Relaxed surfaces of ZnAt2 (P-3m1)

Miller indices refer to the conventional cell with roughly a = 4.1 Å, c = 7.2 Å. A slab's termination, or an adsorbate's site, needn't be the most stable one. Unless it was free, the lattice is the bulk crystal's, which may come from another functional.

A (0001) slab (4 At and 2 Zn atoms), relaxed in r2SCAN:
6
Lattice="4.193 0 0 -2.0965 3.6312 0 0 0 25.0972" pbc="T T F"
At 2.096 1.21 7.262
Zn 0 0 8.945
At 0 2.421 10.629
At 2.096 1.21 14.468
Zn 0 0 16.152
At 0 2.421 17.835

A (01-13) slab (16 At and 8 Zn atoms), relaxed in r2SCAN:
24
Lattice="4.193 0 0 -2.0965 13.0719 0 0 0 30.0215" pbc="T T F"
At 2.095 1.837 7.355
At 0.003 11.098 8.417
Zn 2.099 12.962 8.454
At -0.001 4.953 9.247
Zn 2.096 3.044 9.968
At 0 1.088 10.923
At 2.096 8.017 11.227
Zn -0.001 6.086 11.966
At 2.096 4.142 12.719
At 0 11.026 13.269
Zn 2.096 9.098 13.984
At 0 7.151 14.71
At 0 0.961 15.311
Zn 0 12.085 16.038
At 2.096 10.157 16.753
At 2.097 3.969 17.303
Zn 0.001 2.025 18.056
At 2.097 0.094 18.795
At 0 7.023 19.098
Zn 2.097 5.067 20.053
At 0.001 3.159 20.774
Zn -0.002 8.221 21.568
At 2.094 10.085 21.605
At 2.098 6.274 22.666

A (01-12) slab (12 At and 6 Zn atoms), relaxed in r2SCAN:
18
Lattice="4.193 0 0 0 10.2443 0 0 0 27.9884" pbc="T T F"
At 2.096 1.931 7.328
At 2.096 8.238 7.613
Zn 0 10.052 8.023
At 0 4.62 9.787
Zn 2.096 2.615 10.109
At 0 0.493 10.679
At 2.096 7.198 12.366
Zn 0 5.168 12.696
At 2.096 3.123 13.034
At 0 9.748 14.954
Zn 2.096 7.704 15.292
At 0 5.673 15.622
At 2.096 2.135 17.31
Zn 0 0.012 17.88
At 2.096 8.251 18.201
Zn 2.096 2.819 19.966
At 0 4.634 20.376
At 0 0.696 20.66
